Relaxed point defects in AlSi29NC29 (P31m)

Each is one defect in a periodic cell, named by the atoms that it adds and removes. Nearby atoms may have rearranged, and its site needn't be the most stable one. Unless it was free, the lattice is the bulk crystal's, which may come from another functional.

One interstitial N atom (Al3C87N4Si87, charge +2, atomic moments summing to 0.7 μB), loosely relaxed in r2SCAN:
181
Lattice="7.9958 4.6164 0 0 9.2327 0 0 0 25.2347" pbc="T T T"
Si 2.392 1.432 0.1
Al 5.418 8.973 0.108
C 5.301 6.12 1.894
C 2.646 7.663 1.905
C 7.973 7.667 1.903
C 7.97 10.741 1.9
C 5.315 12.279 1.864
C 2.569 1.503 1.97
N 2.645 4.581 1.997
N 5.331 9.166 2.045
N 7.967 13.812 1.996
Si 4.404 10.735 2.526
Si 1.736 3.067 2.591
Si 4.418 4.588 2.558
Si 1.754 6.13 2.558
Si 7.08 6.131 2.559
Si 4.414 7.646 2.587
Si 1.736 9.179 2.597
Si 7.106 9.202 2.587
Si 7.094 12.278 2.565
C 1.758 3.071 4.446
C 4.42 4.595 4.425
C 1.765 6.13 4.43
C 7.095 6.132 4.43
C 4.426 7.674 4.444
C 7.091 9.215 4.444
C 4.427 10.749 4.408
C 7.091 12.295 4.429
C 1.748 9.205 4.451
Si 2.648 4.597 5.095
Si 5.316 6.13 5.084
Si 2.646 7.666 5.092
Si 7.977 7.672 5.092
Si 5.312 9.212 5.086
Si 2.647 10.75 5.077
Si 7.982 10.75 5.085
Si 5.311 12.286 5.075
Si 7.973 13.827 5.097
C 2.652 4.595 6.964
C 5.317 6.131 6.957
C 2.65 7.669 6.962
C 7.979 7.67 6.962
C 5.314 9.212 6.958
C 2.652 10.748 6.953
C 7.983 10.751 6.958
C 5.314 12.286 6.952
C 7.978 13.826 6.965
Si 1.765 3.059 7.601
Si 4.43 4.598 7.602
Si 1.764 6.138 7.606
Si 7.093 6.137 7.606
Si 4.429 7.675 7.601
Si 1.765 9.215 7.601
Si 7.094 9.217 7.601
Si 4.429 10.754 7.601
Si 7.093 12.291 7.603
C 1.77 3.07 9.48
C 4.436 4.609 9.48
C 1.77 6.148 9.482
C 7.1 6.148 9.482
C 4.436 7.687 9.48
C 1.77 9.226 9.48
C 7.1 9.226 9.48
C 4.435 10.765 9.48
C 7.099 12.303 9.481
Si 2.658 4.606 10.115
Si 5.323 6.145 10.116
Si 2.658 7.684 10.114
Si 7.988 7.684 10.115
Si 5.323 9.223 10.115
Si 2.658 10.762 10.115
Si 7.988 10.762 10.116
Si 5.323 12.3 10.116
Si 7.988 13.839 10.115
C 2.66 4.606 11.999
C 5.325 6.145 12
C 2.66 7.684 11.998
C 7.991 7.684 11.998
C 5.325 9.223 11.999
C 2.66 10.761 11.999
C 7.99 10.762 12
C 5.325 12.3 12
C 7.991 13.839 12
Si 1.773 3.072 12.625
Si 4.439 4.611 12.626
Si 1.774 6.15 12.624
Si 7.104 6.15 12.624
Si 4.438 7.689 12.625
Si 1.774 9.227 12.625
Si 7.104 9.227 12.625
Si 4.439 10.766 12.626
Si 7.104 12.305 12.626
C 1.779 3.083 14.516
C 4.445 4.622 14.517
C 1.78 6.16 14.514
C 7.11 6.161 14.514
C 4.444 7.7 14.516
C 1.78 9.238 14.516
C 7.11 9.238 14.516
C 4.445 10.778 14.517
C 7.111 12.316 14.517
Si 0.003 0.004 15.133
Si 2.667 1.541 15.135
Si 0.002 3.08 15.135
Si 5.333 3.081 15.135
Si 2.666 4.619 15.133
Si 0.003 6.156 15.134
Si 5.333 6.159 15.134
Si 2.667 7.696 15.135
Si 5.333 9.235 15.134
C 0.006 0.005 17.028
C 2.669 1.541 17.035
C 0.004 3.079 17.033
C 5.336 3.083 17.034
C 2.667 4.618 17.029
C 0.006 6.155 17.03
C 5.336 6.16 17.03
C 2.668 7.694 17.033
C 5.335 9.234 17.033
Si 1.781 3.086 17.646
Si 4.443 4.631 17.638
Si 1.783 6.159 17.65
Si 7.114 6.161 17.649
Si 4.446 7.701 17.645
Si 1.782 9.237 17.646
Si 7.115 9.238 17.645
Si 4.449 10.778 17.639
Si 7.123 12.318 17.638
C 4.444 4.647 19.534
C 4.448 7.712 19.549
C 7.136 12.328 19.532
C 1.785 3.095 19.552
C 1.789 6.166 19.554
C 7.119 6.17 19.552
C 1.788 9.245 19.551
C 7.121 9.246 19.551
C 4.459 10.793 19.552
Si 2.666 1.551 20.135
Si 5.361 3.123 20.1
Si 5.347 9.235 20.143
Si 0.013 0.016 20.169
Si 0.009 3.087 20.171
Si 2.672 4.626 20.174
Si 0.013 6.164 20.161
Si 5.34 6.173 20.159
Si 2.671 7.701 20.169
C 5.376 3.142 21.976
C 0.017 0.016 22.085
C 0.01 3.08 22.077
C 2.672 4.611 22.097
C 0.009 6.154 22.065
C 5.337 6.177 22.058
C 2.667 7.692 22.073
C 5.347 9.232 22.081
C 2.672 10.774 22.06
Si 4.486 10.842 22.405
Si 1.781 3.065 22.704
Si 4.464 4.642 22.662
Si 1.777 6.16 22.713
Si 7.104 6.173 22.702
Si 4.432 7.691 22.7
Si 1.793 9.228 22.698
Si 7.131 9.239 22.703
Si 7.132 12.316 22.659
C 4.64 11.122 24.274
C 1.764 2.962 24.611
C 4.507 4.627 24.561
C 1.73 6.18 24.605
C 7.054 6.222 24.604
C 4.371 7.589 24.586
C 1.806 9.165 24.59
C 7.172 9.227 24.604
C 7.114 12.226 24.559
Si 0 3.063 25.192
Si 5.477 3.277 25.213
Al 2.66 4.585 25.197
Al 7.969 4.608 25.186
Si 0.007 6.128 25.197
Si 5.32 6.146 25.183
Si 2.639 7.643 25.196
N 4.151 10.362 25.162

One interstitial N atom (Al3C87N4Si87, charge -2, atomic moments summing to 0.7 μB), loosely relaxed in r2SCAN:
181
Lattice="7.9958 4.6164 0 0 9.2327 0 0 0 25.2347" pbc="T T T"
C 2.596 1.634 1.782
C 2.583 7.539 1.787
N 5.547 9.229 1.844
C 0.018 3.062 1.887
C 0 6.145 1.888
C 5.315 6.167 1.898
C 5.333 12.295 1.901
N 2.663 4.597 1.994
N 7.979 4.61 1.995
Si 1.778 3.071 2.506
Si 4.452 4.614 2.523
Si 1.759 6.127 2.503
Si 7.102 6.147 2.517
Si 4.379 7.793 2.51
Si 7.146 9.224 2.489
Si 7.111 12.318 2.521
Si 1.896 9.205 2.573
Si 4.424 10.697 2.567
N 3.591 9.257 2.982
C 1.781 3.088 4.415
C 4.441 4.633 4.432
C 1.777 6.149 4.417
C 7.104 6.158 4.43
C 7.11 9.24 4.411
C 7.111 12.328 4.433
C 4.46 7.677 4.488
C 1.707 9.24 4.501
C 4.487 10.845 4.512
Si 2.667 4.618 5.049
Si 2.658 7.699 5.05
Si 7.995 7.697 5.035
Si 2.674 10.772 5.045
Si 7.993 10.776 5.037
Si 5.346 3.113 5.083
Si 7.971 4.623 5.084
Si 5.332 6.156 5.062
Si 5.33 9.247 5.055
C 7.993 7.693 6.95
C 2.662 1.541 6.962
C 5.337 3.097 6.985
C 2.665 4.615 6.957
C 7.977 4.619 6.984
C 5.333 6.149 6.972
C 2.657 7.69 6.965
C 5.333 9.235 6.968
C 7.991 10.775 6.952
Si 1.775 3.08 7.571
Si 4.443 4.625 7.589
Si 1.773 6.158 7.573
Si 7.103 6.161 7.586
Si 4.44 7.697 7.57
Si 1.772 9.238 7.571
Si 7.108 9.237 7.571
Si 4.444 10.782 7.571
Si 7.105 12.317 7.592
C 1.776 3.087 9.476
C 4.44 4.628 9.487
C 1.775 6.162 9.477
C 7.107 6.167 9.485
C 4.442 7.704 9.477
C 1.776 9.242 9.477
C 7.11 9.242 9.476
C 4.443 10.782 9.477
C 7.11 12.317 9.488
Si 0 0.006 10.101
Si 2.664 1.544 10.095
Si 5.329 3.083 10.101
Si 2.663 4.621 10.1
Si 0 6.159 10.101
Si 5.328 6.163 10.101
Si 2.664 7.699 10.095
Si 7.995 7.7 10.1
Si 5.329 9.238 10.095
C 2.662 1.537 11.993
C 5.327 3.076 11.996
C 2.661 4.614 11.995
C 7.993 4.615 11.996
C 5.327 6.154 11.996
C 2.662 7.692 11.993
C 7.993 7.693 11.995
C 5.328 9.231 11.993
C 7.994 10.768 11.996
Si 1.775 3.079 12.621
Si 4.44 4.618 12.62
Si 1.775 6.157 12.621
Si 7.106 6.157 12.62
Si 4.44 7.696 12.62
Si 1.776 9.234 12.62
Si 7.106 9.234 12.621
Si 4.44 10.773 12.62
Si 7.106 12.312 12.62
C 1.778 3.082 14.511
C 4.443 4.622 14.51
C 1.778 6.161 14.511
C 7.108 6.161 14.51
C 4.443 7.7 14.511
C 1.778 9.238 14.511
C 7.108 9.238 14.511
C 4.443 10.777 14.511
C 7.109 12.316 14.51
Si 0 0.002 15.142
Si 2.665 1.54 15.144
Si 0 3.079 15.144
Si 5.33 3.079 15.143
Si 2.665 4.618 15.143
Si 0 6.157 15.144
Si 5.33 6.157 15.143
Si 2.665 7.695 15.144
Si 5.33 9.234 15.144
C 2.664 4.61 17.026
C 5.329 6.149 17.027
C 2.664 7.688 17.029
C 7.994 7.688 17.028
C 5.328 9.227 17.027
C 2.664 10.765 17.029
C 7.994 10.766 17.028
C 5.329 12.304 17.028
C 7.994 13.843 17.026
Si 1.778 3.075 17.666
Si 4.442 4.614 17.667
Si 1.778 6.152 17.667
Si 7.107 6.151 17.668
Si 4.443 7.692 17.669
Si 1.775 9.23 17.669
Si 7.105 9.23 17.667
Si 4.443 10.768 17.669
Si 7.107 12.31 17.667
C 1.78 3.079 19.543
C 4.444 4.618 19.545
C 1.78 6.155 19.544
C 7.11 6.153 19.545
C 4.446 7.696 19.547
C 1.776 9.234 19.547
C 7.107 9.234 19.543
C 4.447 10.772 19.548
C 7.109 12.315 19.544
Si -0.001 3.073 20.183
Si 2.669 4.612 20.195
Si 5.332 6.152 20.194
Si 2.667 7.691 20.188
Si 0 9.229 20.204
Si 5.331 9.229 20.202
Si 2.667 10.768 20.189
Si 7.995 10.771 20.182
Si 5.332 12.309 20.192
C 7.992 7.679 22.046
C 7.99 10.764 22.044
C 2.668 4.605 22.072
C 5.33 6.144 22.065
C 2.664 7.682 22.055
C 5.331 9.222 22.083
C 2.665 10.76 22.055
C 5.331 12.302 22.062
C 7.994 13.838 22.088
Si 1.768 3.065 22.704
Si 4.455 4.61 22.731
Si 1.765 6.151 22.701
Si 7.102 6.158 22.731
Si 4.436 7.677 22.728
Si 1.789 9.224 22.723
Si 7.129 9.225 22.709
Si 4.438 10.777 22.725
Si 7.103 12.293 22.73
C 1.737 3.019 24.55
C 1.728 6.203 24.545
C 4.527 4.613 24.599
C 7.069 6.22 24.598
C 4.403 7.629 24.587
C 1.859 9.224 24.578
C 7.21 9.226 24.554
C 4.404 10.839 24.58
C 7.074 12.243 24.596
Si 2.657 1.548 25.152
Si 0.009 3.074 25.17
Al 2.662 4.609 25.172
Si 0.006 6.144 25.169
Si 5.329 6.157 25.197
Si 2.647 7.66 25.156
Al 0.011 9.227 25.212
Al 5.366 9.232 25.165
Si 5.331 12.3 25.198

One interstitial C atom (Al3C88N3Si87, charge +2), loosely relaxed in r2SCAN:
181
Lattice="7.9958 4.6164 0 0 9.2327 0 0 0 25.2347" pbc="T T T"
Si 2.605 7.584 0.043
Si 2.599 1.65 0.05
Al 5.475 9.225 0.119
C 2.654 1.552 1.923
C 0.003 3.076 1.902
C 5.323 6.156 1.899
C 2.663 7.671 1.919
C 7.993 10.76 1.902
C 5.332 12.294 1.899
N 2.662 4.613 1.998
N 0.012 9.23 1.985
N 5.349 9.229 2.035
Si 1.769 3.094 2.581
Si 4.44 4.61 2.555
Si 1.764 6.141 2.579
Si 7.109 6.16 2.555
Si 4.443 7.686 2.578
Si 1.777 9.228 2.564
Si 7.136 9.228 2.593
Si 4.438 10.779 2.578
Si 7.115 12.305 2.555
C 1.78 3.09 4.44
C 4.438 4.62 4.425
C 1.781 6.151 4.439
C 7.115 6.154 4.425
C 4.447 7.703 4.434
C 1.775 9.237 4.428
C 7.108 9.237 4.447
C 4.447 10.77 4.436
C 7.114 12.319 4.425
Si 0 0 5.088
Si 2.665 1.54 5.083
Si 0.002 3.076 5.089
Si 5.333 3.08 5.079
Si 2.668 4.617 5.096
Si 0.002 6.157 5.088
Si 5.333 6.152 5.078
Si 2.666 7.693 5.082
Si 5.332 9.233 5.096
C 2.666 4.61 6.963
C 5.33 6.149 6.951
C 2.664 7.689 6.953
C 7.994 7.687 6.959
C 5.329 9.227 6.962
C 2.664 10.765 6.955
C 7.995 10.768 6.958
C 5.33 12.305 6.953
C 7.995 13.843 6.958
Si 1.777 3.075 7.602
Si 4.444 4.615 7.601
Si 1.777 6.154 7.602
Si 7.107 6.153 7.601
Si 4.442 7.69 7.599
Si 1.777 9.231 7.601
Si 7.108 9.231 7.602
Si 4.442 10.771 7.601
Si 7.107 12.308 7.602
C 1.778 3.081 9.478
C 4.444 4.62 9.477
C 1.778 6.159 9.477
C 7.109 6.158 9.477
C 4.444 7.697 9.476
C 1.778 9.237 9.477
C 7.109 9.236 9.478
C 4.443 10.776 9.477
C 7.108 12.314 9.479
Si 0 0 10.116
Si 2.665 1.539 10.115
Si 0 3.077 10.115
Si 5.33 3.078 10.115
Si 2.666 4.616 10.114
Si 0 6.155 10.114
Si 5.331 6.155 10.114
Si 2.665 7.694 10.113
Si 5.33 9.232 10.114
C 2.663 4.611 11.997
C 5.328 6.149 11.996
C 2.663 7.688 11.995
C 7.993 7.688 11.997
C 5.328 9.227 11.997
C 2.663 10.765 11.998
C 7.993 10.766 11.996
C 5.328 12.304 11.997
C 7.993 13.843 11.998
Si 1.776 3.076 12.627
Si 4.441 4.614 12.627
Si 1.776 6.154 12.626
Si 7.106 6.153 12.627
Si 4.44 7.692 12.626
Si 1.776 9.23 12.627
Si 7.106 9.231 12.627
Si 4.441 10.77 12.628
Si 7.106 12.308 12.628
C 1.777 3.082 14.516
C 4.443 4.621 14.515
C 1.777 6.159 14.515
C 7.108 6.159 14.515
C 4.443 7.698 14.515
C 1.777 9.237 14.516
C 7.108 9.236 14.516
C 4.442 10.776 14.517
C 7.108 12.315 14.517
Si 2.664 1.54 15.14
Si 5.329 3.079 15.14
Si 2.664 4.616 15.138
Si 7.994 4.617 15.139
Si 5.33 6.155 15.139
Si 2.664 7.694 15.138
Si 7.994 7.694 15.139
Si 5.33 9.233 15.139
Si 7.995 10.772 15.138
C 2.662 4.612 17.031
C 5.328 6.149 17.035
C 2.661 7.688 17.034
C 7.991 7.689 17.035
C 5.327 9.228 17.034
C 2.661 10.768 17.036
C 7.992 10.767 17.034
C 5.328 12.306 17.036
C 7.991 13.844 17.034
Si 1.773 3.08 17.649
Si 1.773 6.151 17.649
Si 4.44 7.693 17.647
Si 1.772 9.231 17.647
Si 4.441 10.771 17.649
Si 4.438 4.616 17.65
Si 7.106 6.153 17.652
Si 7.105 9.232 17.65
Si 7.106 12.309 17.652
C 1.773 3.088 19.55
C 1.774 6.154 19.55
C 4.442 7.698 19.549
C 1.771 9.238 19.549
C 4.437 4.622 19.552
C 7.108 6.158 19.557
C 7.107 9.237 19.551
C 4.443 10.778 19.551
C 7.109 12.316 19.556
Si 2.659 1.546 20.143
Si 2.659 7.69 20.141
Si 5.331 3.084 20.159
Si 2.662 4.617 20.174
Si 7.99 4.617 20.173
Si 5.329 6.152 20.158
Si 7.992 7.696 20.165
Si 5.333 9.234 20.156
Si 7.993 10.771 20.165
C 2.654 1.543 22.041
C 2.653 7.681 22.039
C 5.331 3.083 22.064
C 2.661 4.611 22.096
C 7.987 4.611 22.104
C 5.328 6.145 22.064
C 7.989 7.692 22.069
C 5.331 9.229 22.07
C 7.99 10.765 22.069
Si 4.428 7.684 22.613
Si 1.792 9.231 22.617
Si 4.431 10.783 22.615
Si 1.765 3.069 22.685
Si 4.45 4.616 22.691
Si 1.765 6.161 22.686
Si 7.098 6.171 22.695
Si 7.11 9.233 22.69
Si 7.099 12.295 22.697
C 4.316 7.772 24.508
C 2.042 9.229 24.526
C 4.325 10.713 24.51
C 1.724 3.035 24.587
C 4.517 4.616 24.599
C 1.72 6.204 24.589
C 7.076 6.236 24.602
C 7.198 9.234 24.59
C 7.081 12.242 24.603
C 3.617 9.245 24.773
Si 0.001 3.089 25.191
Al 2.659 4.617 25.184
Si 0 6.145 25.19
Si 5.35 6.161 25.213
Al 0.031 9.234 25.19
Si 5.344 12.291 25.21

One interstitial C atom (Al3C88N3Si87, charge +4), loosely relaxed in r2SCAN:
181
Lattice="7.9958 4.6164 0 0 9.2327 0 0 0 25.2347" pbc="T T T"
Si 2.579 7.538 0.042
Si 2.57 1.699 0.05
Al 5.536 9.223 0.121
C 2.646 1.549 1.906
C 0 3.078 1.88
C 5.315 6.162 1.869
C 2.655 7.67 1.903
N 0.017 9.228 1.945
C 7.99 10.756 1.88
C 5.322 12.284 1.867
N 2.656 4.612 1.977
N 5.336 9.226 2.011
Si 4.429 4.608 2.546
Si 7.11 6.164 2.547
Si 7.114 12.299 2.543
Si 1.763 3.095 2.582
Si 1.758 6.137 2.579
Si 4.438 7.684 2.577
Si 1.77 9.227 2.567
Si 7.134 9.227 2.593
Si 4.432 10.778 2.577
C 1.776 3.089 4.427
C 4.436 4.62 4.404
C 1.777 6.151 4.425
C 7.11 6.153 4.405
C 4.442 7.701 4.419
C 1.771 9.236 4.414
C 7.103 9.237 4.432
C 4.443 10.771 4.42
C 7.108 12.32 4.403
Si 2.661 1.54 5.08
Si 5.33 3.081 5.073
Si 2.664 4.616 5.09
Si 7.991 4.616 5.08
Si 5.33 6.151 5.074
Si 2.661 7.692 5.08
Si 7.993 7.692 5.084
Si 5.328 9.232 5.091
Si 7.993 10.774 5.083
C 5.327 6.149 6.94
C 2.661 7.689 6.943
C 7.991 7.687 6.946
C 5.326 9.227 6.949
C 2.661 10.765 6.943
C 7.991 10.768 6.945
C 5.327 12.305 6.939
C 7.992 13.843 6.944
C 2.663 4.611 6.95
Si 1.774 3.075 7.596
Si 4.441 4.615 7.594
Si 1.775 6.155 7.596
Si 7.105 6.153 7.594
Si 4.439 7.691 7.594
Si 1.775 9.231 7.594
Si 7.105 9.231 7.595
Si 4.439 10.77 7.594
Si 7.104 12.309 7.594
C 1.777 3.082 9.469
C 4.444 4.621 9.468
C 1.777 6.16 9.469
C 7.107 6.16 9.468
C 4.442 7.698 9.468
C 1.777 9.237 9.469
C 7.108 9.237 9.469
C 4.442 10.777 9.469
C 7.107 12.315 9.468
Si -0.001 0.001 10.106
Si 2.665 1.54 10.106
Si 5.33 3.078 10.106
Si 2.665 4.617 10.105
Si -0.001 6.156 10.106
Si 5.33 6.156 10.106
Si 2.665 7.695 10.106
Si 7.995 7.695 10.106
Si 5.33 9.233 10.106
C 2.663 4.611 11.99
C 5.328 6.149 11.99
C 2.663 7.689 11.991
C 7.993 7.688 11.991
C 5.328 9.227 11.991
C 2.663 10.766 11.991
C 7.993 10.766 11.99
C 5.328 12.305 11.991
C 7.993 13.844 11.99
Si 1.776 3.075 12.616
Si 4.441 4.614 12.616
Si 1.776 6.153 12.616
Si 7.106 6.152 12.616
Si 4.441 7.691 12.616
Si 1.775 9.23 12.616
Si 7.106 9.231 12.616
Si 4.441 10.769 12.616
Si 7.106 12.308 12.616
C 1.778 3.083 14.511
C 4.444 4.621 14.51
C 1.779 6.16 14.511
C 7.109 6.16 14.51
C 4.443 7.699 14.511
C 1.778 9.238 14.511
C 7.109 9.238 14.511
C 4.444 10.777 14.512
C 7.109 12.315 14.51
Si 0 0.002 15.123
Si 2.665 1.541 15.124
Si 0 3.079 15.124
Si 5.332 3.08 15.124
Si 2.667 4.618 15.123
Si 0.001 6.158 15.124
Si 5.332 6.156 15.124
Si 2.666 7.696 15.124
Si 5.331 9.234 15.123
C 2.666 4.613 17.027
C 5.331 6.15 17.03
C 2.664 7.69 17.03
C 7.994 7.689 17.027
C 5.331 9.229 17.028
C 2.664 10.769 17.03
C 7.994 10.769 17.029
C 5.33 12.308 17.031
C 7.993 13.846 17.028
Si 1.775 3.081 17.627
Si 4.441 4.617 17.63
Si 1.776 6.151 17.627
Si 7.109 6.155 17.632
Si 4.444 7.693 17.623
Si 1.774 9.233 17.623
Si 7.11 9.232 17.627
Si 4.443 10.771 17.624
Si 7.108 12.311 17.63
C 1.777 3.09 19.538
C 1.778 6.155 19.538
C 4.446 7.699 19.542
C 1.775 9.239 19.544
C 7.114 9.238 19.536
C 4.446 10.777 19.543
C 4.442 4.622 19.551
C 7.111 6.16 19.551
C 7.111 12.317 19.553
Si 2.66 1.551 20.105
Si 0.002 3.082 20.138
Si 5.333 3.082 20.13
Si 2.664 4.618 20.148
Si 7.994 4.619 20.141
Si 0.003 6.154 20.139
Si 5.333 6.155 20.13
Si 2.661 7.687 20.105
Si 5.344 9.234 20.114
C 2.657 1.547 22.03
C 2.657 7.677 22.031
C 7.995 7.691 22.047
C 5.342 9.23 22.048
C 7.993 10.765 22.048
C 2.666 4.614 22.077
C 7.991 4.615 22.105
C 5.33 6.149 22.068
C 5.332 12.309 22.066
Si 4.434 7.695 22.539
Si 1.796 9.232 22.538
Si 4.435 10.773 22.538
Si 1.765 3.082 22.658
Si 4.443 4.614 22.67
Si 1.763 6.152 22.66
Si 7.106 6.181 22.674
Si 7.127 9.231 22.662
Si 7.109 12.286 22.676
C 4.279 7.861 24.545
C 3.63 9.249 24.54
C 1.717 3.054 24.558
C 4.513 4.613 24.576
C 1.716 6.189 24.56
C 7.082 6.245 24.578
C 2.121 9.23 24.554
C 7.217 9.233 24.554
C 4.295 10.632 24.556
C 7.086 12.232 24.577
Si 0.004 3.097 25.185
Al 2.657 4.619 25.191
Al 7.989 4.617 25.176
Si 0.004 6.136 25.184
Si 5.382 6.115 25.205
Si 5.37 12.321 25.198

One interstitial C atom (Al3C88N3Si87, charge -2), loosely relaxed in r2SCAN:
181
Lattice="7.9958 4.6164 0 0 9.2327 0 0 0 25.2347" pbc="T T T"
C 7.372 4.488 1.843
N 0.603 0.67 1.865
C 5.246 6.241 1.893
C 2.647 7.716 1.903
C 7.951 7.763 1.892
C 7.975 10.735 1.902
C 2.807 10.847 1.898
C 5.284 12.275 1.897
N 2.658 4.638 2
N 5.32 9.251 2.007
Si 1.76 3.063 2.499
Si 4.475 4.631 2.503
Si 7.084 6.145 2.468
Si 1.753 6.177 2.519
Si 4.415 7.719 2.519
Si 7.106 9.235 2.52
Si 4.472 10.803 2.54
Si 1.977 9.329 2.558
Si 7.025 12.208 2.564
C 1.783 3.074 4.414
C 4.45 4.611 4.416
C 1.782 6.149 4.426
C 7.119 6.145 4.401
C 4.448 7.702 4.426
C 1.811 9.223 4.441
C 7.103 9.225 4.429
C 4.457 10.763 4.442
C 7.105 12.262 4.467
Si 0.001 3.057 5.022
Si 2.673 4.606 5.032
Si 5.349 6.147 5.018
Si 0.002 9.214 4.994
Si 2.674 10.767 5.047
Si 0.001 6.13 5.061
Si 2.676 7.683 5.051
Si 5.337 9.226 5.059
Si 5.339 12.299 5.054
C 0.005 3.062 6.94
C 2.671 4.601 6.944
C 5.335 6.142 6.937
C 0.006 9.214 6.927
C 0.01 6.13 6.961
C 2.671 7.674 6.953
C 5.334 9.219 6.959
C 2.67 10.761 6.951
C 5.33 12.299 6.957
Si 1.78 3.068 7.563
Si 4.448 4.609 7.563
Si 1.784 6.14 7.571
Si 7.115 6.14 7.551
Si 4.449 7.68 7.566
Si 1.779 9.221 7.557
Si 7.116 9.216 7.57
Si 4.446 10.764 7.571
Si 7.115 12.3 7.558
C 1.782 3.075 9.466
C 4.447 4.614 9.466
C 1.785 6.149 9.47
C 7.114 6.149 9.46
C 4.449 7.689 9.468
C 1.782 9.228 9.463
C 7.113 9.226 9.471
C 4.448 10.767 9.47
C 7.114 12.306 9.464
Si 0.004 3.067 10.089
Si 2.671 4.608 10.092
Si 0.004 6.147 10.089
Si 5.336 6.147 10.089
Si 2.67 7.686 10.089
Si 0.004 9.224 10.087
Si 5.334 9.224 10.092
Si 2.668 10.763 10.089
Si 5.335 12.303 10.088
C 0.001 3.065 11.985
C 2.666 4.604 11.987
C 0.001 6.142 11.986
C 5.332 6.143 11.985
C 2.667 7.682 11.985
C 0.001 9.221 11.985
C 5.331 9.22 11.988
C 2.665 10.759 11.985
C 5.332 12.299 11.985
Si 1.778 3.069 12.617
Si 4.445 4.608 12.616
Si 1.779 6.148 12.616
Si 7.109 6.147 12.616
Si 4.444 7.685 12.617
Si 1.779 9.225 12.616
Si 7.109 9.224 12.617
Si 4.444 10.764 12.616
Si 7.109 12.302 12.616
C 1.779 3.076 14.506
C 4.445 4.615 14.506
C 1.779 6.154 14.506
C 7.11 6.154 14.506
C 4.444 7.693 14.507
C 1.779 9.232 14.506
C 7.11 9.232 14.507
C 4.444 10.771 14.506
C 7.11 12.309 14.506
Si 0.001 3.072 15.145
Si 2.666 4.612 15.143
Si 0.001 6.151 15.145
Si 5.332 6.15 15.144
Si 2.666 7.689 15.144
Si 0.001 9.228 15.144
Si 5.331 9.228 15.143
Si 2.666 10.767 15.144
Si 5.332 12.306 15.144
C 2.663 4.607 17.025
C 5.328 6.147 17.028
C 2.662 7.685 17.028
C 7.993 7.685 17.029
C 5.328 9.224 17.026
C 2.662 10.763 17.029
C 7.994 10.762 17.029
C 5.328 12.302 17.029
C 7.993 13.841 17.028
Si 1.776 3.075 17.673
Si 4.438 4.613 17.673
Si 1.778 6.148 17.672
Si 7.106 6.15 17.674
Si 4.441 7.69 17.673
Si 1.774 9.228 17.674
Si 7.104 9.227 17.672
Si 4.441 10.766 17.672
Si 7.107 12.307 17.673
C 4.438 4.62 19.55
C 1.78 6.154 19.549
C 7.104 9.234 19.549
C 4.441 10.772 19.55
C 7.107 12.313 19.549
C 1.778 3.082 19.551
C 7.106 6.157 19.552
C 4.441 7.698 19.551
C 1.774 9.236 19.551
Si 2.662 1.538 20.2
Si 5.325 3.078 20.194
Si 2.664 4.614 20.215
Si 7.992 4.616 20.212
Si 0.001 6.151 20.192
Si 5.326 6.154 20.199
Si 2.662 7.692 20.198
Si 7.995 7.694 20.199
Si 5.328 9.232 20.209
C 2.657 1.534 22.068
C 5.32 3.074 22.057
C 2.661 4.609 22.105
C 7.986 4.611 22.089
C 0.001 6.143 22.054
C 5.32 6.152 22.067
C 2.657 7.686 22.064
C 7.993 7.69 22.065
C 5.325 9.228 22.09
Si 1.765 3.062 22.745
Si 4.456 4.614 22.743
Si 1.765 6.164 22.738
Si 7.092 6.171 22.736
Si 4.427 7.685 22.734
Si 1.781 9.23 22.736
Si 7.116 9.233 22.731
Si 4.431 10.783 22.732
Si 7.094 12.286 22.717
C 7.061 12.224 24.541
C 1.733 3.015 24.616
C 4.526 4.62 24.613
C 1.73 6.228 24.611
C 7.045 6.257 24.575
C 4.387 7.641 24.596
C 1.839 9.236 24.583
C 7.183 9.238 24.591
C 4.395 10.851 24.587
Al 2.665 4.618 25.194
Al 7.943 4.631 25.217
Si 5.324 6.172 25.201
Si 2.643 7.714 25.183
Si 7.981 7.698 25.201
Al 5.323 9.243 25.171
Si 2.663 10.764 25.202
Si 7.977 10.781 25.181
Si 5.348 12.307 25.192
